Relaxed surfaces of MoAs (P-6m2)

Miller indices refer to the conventional cell with roughly a = 3.3 Å, c = 3.3 Å. A slab's termination, or an adsorbate's site, needn't be the most stable one. Unless it was free, the lattice is the bulk crystal's, which may come from another functional.

A (10-11) slab (8 As and 8 Mo atoms), relaxed in RPBE with the first 8 atoms held:
16
Lattice="4.7648 0 0 -2.3926 6.3148 0 0 0 21.5666" pbc="T T F"
As 2.362 2.7 9.496
As 1.166 5.858 9.496
Mo -0.02 1.798 9.864
Mo -1.217 4.955 9.864
As 1.166 0.442 11.703
As -0.031 3.599 11.703
Mo 2.352 2.696 12.07
Mo 1.155 5.854 12.07
As -0.179 1.735 7.189
As -1.382 4.894 7.206
Mo 2.135 0.809 7.854
Mo 0.941 3.967 7.852
Mo 1.02 0.82 14.059
Mo 0.248 3.273 14.069
As 2.479 4.534 14.13
As 3.365 1.336 14.364

A (10-11) slab (8 As and 8 Mo atoms), relaxed in RPBE with the first 8 atoms held:
16
Lattice="4.7648 0 0 -2.3926 6.3148 0 0 0 21.5666" pbc="T T F"
As -0.179 1.735 5.939
As -1.382 4.894 5.956
Mo 2.135 0.809 6.604
Mo 0.941 3.967 6.602
As 2.362 2.7 8.246
As 1.166 5.858 8.246
Mo -0.02 1.798 8.614
Mo -1.217 4.955 8.614
As 1.176 0.432 10.413
As 0.007 3.63 10.427
Mo 2.37 2.681 10.923
Mo 1.164 5.892 10.893
Mo 1.018 0.835 12.79
Mo 0.251 3.267 12.811
As 2.472 4.544 12.913
As 3.364 1.327 13.135

A (10-11) slab (8 As and 8 Mo atoms), relaxed in RPBE with the first 8 atoms held:
16
Lattice="4.7648 0 0 -2.3926 6.3148 0 0 0 21.5666" pbc="T T F"
As 3.365 1.336 5.953
Mo 0.248 3.273 6.248
As 2.479 4.534 6.187
Mo 1.02 0.82 6.257
Mo 2.352 2.696 8.246
Mo 1.155 5.854 8.246
As 1.166 0.442 8.614
As -0.031 3.599 8.614
Mo 0.003 1.787 10.506
Mo -1.229 4.965 10.503
As 2.373 2.702 10.817
As 1.162 5.857 10.807
Mo 2.142 0.808 12.472
Mo 0.942 3.969 12.47
As -1.379 4.896 13.14
As -0.172 1.735 13.16

A (10-11) slab with H added as an adsorbate (16 As, 1 H and 16 Mo atoms), relaxed in RPBE with the first 16 atoms held:
33
Lattice="-2.3926 6.3148 0 -9.5295 0 0 0 0 21.5666" pbc="T T F"
As -9.709 1.735 5.939
As -4.944 1.735 5.939
As -10.911 4.894 5.956
As -6.147 4.894 5.956
Mo -7.394 0.809 6.604
Mo -2.629 0.809 6.604
Mo -8.589 3.967 6.602
Mo -3.824 3.967 6.602
As -7.168 2.7 8.246
As -2.403 2.7 8.246
As -8.364 5.858 8.246
As -3.599 5.858 8.246
Mo -9.55 1.798 8.614
Mo -4.785 1.798 8.614
Mo -10.746 4.955 8.614
Mo -5.982 4.955 8.614
As -8.342 0.428 10.429
As -3.595 0.444 10.43
As -9.548 3.622 10.413
As -4.78 3.61 10.433
Mo -7.181 2.679 10.908
Mo -2.418 2.694 10.913
Mo -8.356 5.865 10.88
Mo -3.605 5.864 10.899
Mo -3.481 0.183 12.841
Mo -8.346 0.882 12.804
Mo -9.369 3.282 12.791
Mo -4.733 3.881 12.837
As -2.259 4.568 12.876
As -1.333 1.315 13.036
As -5.834 1.409 12.969
As -7.238 4.415 13.072
H -4.771 5.413 13.897

A (10-11) slab with H added as an adsorbate (16 As, 1 H and 16 Mo atoms), relaxed in RPBE with the first 16 atoms held:
33
Lattice="-2.3926 6.3148 0 -9.5295 0 0 0 0 21.5666" pbc="T T F"
As -6.164 1.336 5.953
As -1.399 1.336 5.953
Mo -9.282 3.273 6.248
Mo -4.517 3.273 6.248
As -7.05 4.534 6.187
As -2.286 4.534 6.187
Mo -8.509 0.82 6.257
Mo -3.745 0.82 6.257
Mo -7.178 2.696 8.246
Mo -2.413 2.696 8.246
Mo -8.374 5.854 8.246
Mo -3.609 5.854 8.246
As -8.364 0.442 8.614
As -3.599 0.442 8.614
As -9.56 3.599 8.614
As -4.795 3.599 8.614
Mo -9.517 1.788 10.503
Mo -4.761 1.761 10.508
Mo -10.78 4.962 10.492
Mo -6.004 4.983 10.505
As -7.146 2.708 10.812
As -2.385 2.683 10.819
As -8.383 5.849 10.805
As -3.611 5.88 10.809
Mo -7.373 0.822 12.48
Mo -2.62 0.809 12.49
Mo -8.568 3.967 12.478
Mo -3.795 3.982 12.498
As -4.927 1.736 13.136
As -10.878 4.907 13.104
As -6.136 4.901 13.122
As -9.692 1.738 13.152
H -3.771 3.999 14.209

A (10-11) slab with H added as an adsorbate (16 As, 1 H and 16 Mo atoms), relaxed in RPBE with the first 16 atoms held:
33
Lattice="-2.3926 6.3148 0 -9.5295 0 0 0 0 21.5666" pbc="T T F"
As -6.164 1.336 5.953
As -1.399 1.336 5.953
Mo -9.282 3.273 6.248
Mo -4.517 3.273 6.248
As -7.05 4.534 6.187
As -2.286 4.534 6.187
Mo -8.509 0.82 6.257
Mo -3.745 0.82 6.257
Mo -7.178 2.696 8.246
Mo -2.413 2.696 8.246
Mo -8.374 5.854 8.246
Mo -3.609 5.854 8.246
As -8.364 0.442 8.614
As -3.599 0.442 8.614
As -9.56 3.599 8.614
As -4.795 3.599 8.614
Mo -9.523 1.793 10.501
Mo -4.756 1.784 10.513
Mo -10.749 4.966 10.498
Mo -5.989 4.971 10.513
As -2.379 2.701 10.801
As -8.366 5.856 10.751
As -3.59 5.866 10.791
As -7.158 2.702 10.856
Mo -7.297 0.771 12.542
Mo -2.581 0.823 12.476
Mo -3.791 3.98 12.451
Mo -8.542 4.057 12.541
As -10.958 4.88 13.123
As -6.071 4.907 13.149
As -9.626 1.765 13.158
As -4.874 1.774 13.166
H -8.576 5.775 13.378

A (10-11) slab (16 As and 16 Mo atoms), relaxed in RPBE with the first 16 atoms held:
32
Lattice="-2.3926 6.3148 0 -9.5295 0 0 0 0 21.5666" pbc="T T F"
As -9.709 1.735 5.939
As -4.944 1.735 5.939
As -10.911 4.894 5.956
As -6.147 4.894 5.956
Mo -7.394 0.809 6.604
Mo -2.629 0.809 6.604
Mo -8.589 3.967 6.602
Mo -3.824 3.967 6.602
As -7.168 2.7 8.246
As -2.403 2.7 8.246
As -8.364 5.858 8.246
As -3.599 5.858 8.246
Mo -9.55 1.798 8.614
Mo -4.785 1.798 8.614
Mo -10.746 4.955 8.614
Mo -5.982 4.955 8.614
As -8.311 0.443 10.427
As -3.596 0.458 10.411
As -9.561 3.615 10.413
As -4.749 3.6 10.428
Mo -7.181 2.726 10.926
Mo -2.385 2.678 10.897
Mo -8.338 5.827 10.894
Mo -3.607 5.875 10.925
Mo -3.446 0.047 12.789
Mo -8.373 0.88 12.809
Mo -9.404 3.209 12.792
Mo -4.803 4.028 12.812
As -5.862 1.392 12.908
As -2.295 4.553 12.914
As -1.368 1.242 13.133
As -7.321 4.393 13.151

A (10-11) slab with N added as an adsorbate (16 As, 16 Mo and 1 N atoms), relaxed in RPBE with the first 16 atoms held:
33
Lattice="-2.3926 6.3148 0 -9.5295 0 0 0 0 21.5666" pbc="T T F"
As -9.709 1.735 5.939
As -4.944 1.735 5.939
As -10.911 4.894 5.956
As -6.147 4.894 5.956
Mo -7.394 0.809 6.604
Mo -2.629 0.809 6.604
Mo -8.589 3.967 6.602
Mo -3.824 3.967 6.602
As -7.168 2.7 8.246
As -2.403 2.7 8.246
As -8.364 5.858 8.246
As -3.599 5.858 8.246
Mo -9.55 1.798 8.614
Mo -4.785 1.798 8.614
Mo -10.746 4.955 8.614
Mo -5.982 4.955 8.614
As -8.338 0.453 10.422
As -9.448 3.642 10.425
As -3.579 0.45 10.484
As -4.776 3.608 10.486
Mo -7.156 2.629 10.87
Mo -2.367 2.714 10.862
Mo -8.403 5.924 10.868
Mo -3.579 5.866 10.875
Mo -8.221 0.498 12.838
Mo -9.331 3.69 12.841
Mo -3.552 0.479 12.938
As -1.181 1.434 12.897
Mo -4.741 3.608 12.942
As -2.332 4.459 12.9
As -7.074 2.656 13.482
As -8.322 5.96 13.477
N -5.279 5.226 13.642

A (10-11) slab (16 As and 16 Mo atoms), relaxed in RPBE with the first 16 atoms held:
32
Lattice="-2.3926 6.3148 0 -9.5295 0 0 0 0 21.5666" pbc="T T F"
As -9.709 1.735 5.939
As -4.944 1.735 5.939
As -10.911 4.894 5.956
As -6.147 4.894 5.956
Mo -7.394 0.809 6.604
Mo -2.629 0.809 6.604
Mo -8.589 3.967 6.602
Mo -3.824 3.967 6.602
As -7.168 2.7 8.246
As -2.403 2.7 8.246
As -8.364 5.858 8.246
As -3.599 5.858 8.246
Mo -9.55 1.798 8.614
Mo -4.785 1.798 8.614
Mo -10.746 4.955 8.614
Mo -5.982 4.955 8.614
As -8.364 0.442 10.416
As -9.43 3.649 10.422
As -3.593 0.455 10.5
As -4.784 3.594 10.499
Mo -2.347 2.724 10.829
Mo -7.151 2.57 10.887
Mo -3.585 5.863 10.858
Mo -8.438 5.968 10.887
Mo -8.243 0.489 12.845
Mo -9.35 3.68 12.829
Mo -3.823 0.996 12.93
As -1.248 1.378 12.865
Mo -4.597 3.037 12.929
As -2.415 4.458 12.866
As -7.106 2.661 13.528
As -8.345 5.929 13.528

A (10-11) slab with H added as an adsorbate (16 As, 1 H and 16 Mo atoms), relaxed in RPBE with the first 16 atoms held:
33
Lattice="-2.3926 6.3148 0 -9.5295 0 0 0 0 21.5666" pbc="T T F"
As -9.709 1.735 5.939
As -4.944 1.735 5.939
As -10.911 4.894 5.956
As -6.147 4.894 5.956
Mo -7.394 0.809 6.604
Mo -2.629 0.809 6.604
Mo -8.589 3.967 6.602
Mo -3.824 3.967 6.602
As -7.168 2.7 8.246
As -2.403 2.7 8.246
As -8.364 5.858 8.246
As -3.599 5.858 8.246
Mo -9.55 1.798 8.614
Mo -4.785 1.798 8.614
Mo -10.746 4.955 8.614
Mo -5.982 4.955 8.614
As -8.349 0.448 10.417
As -9.453 3.64 10.428
As -3.606 0.438 10.503
As -4.804 3.6 10.503
Mo -2.375 2.712 10.83
Mo -7.167 2.604 10.896
Mo -8.427 5.932 10.896
Mo -3.598 5.859 10.851
Mo -8.276 0.485 12.84
As -1.276 1.363 12.828
Mo -9.392 3.66 12.84
As -2.446 4.453 12.824
Mo -3.867 0.966 12.976
Mo -4.645 3.029 12.976
As -7.155 2.648 13.525
As -8.398 5.908 13.523
H -3.946 2.114 14.514
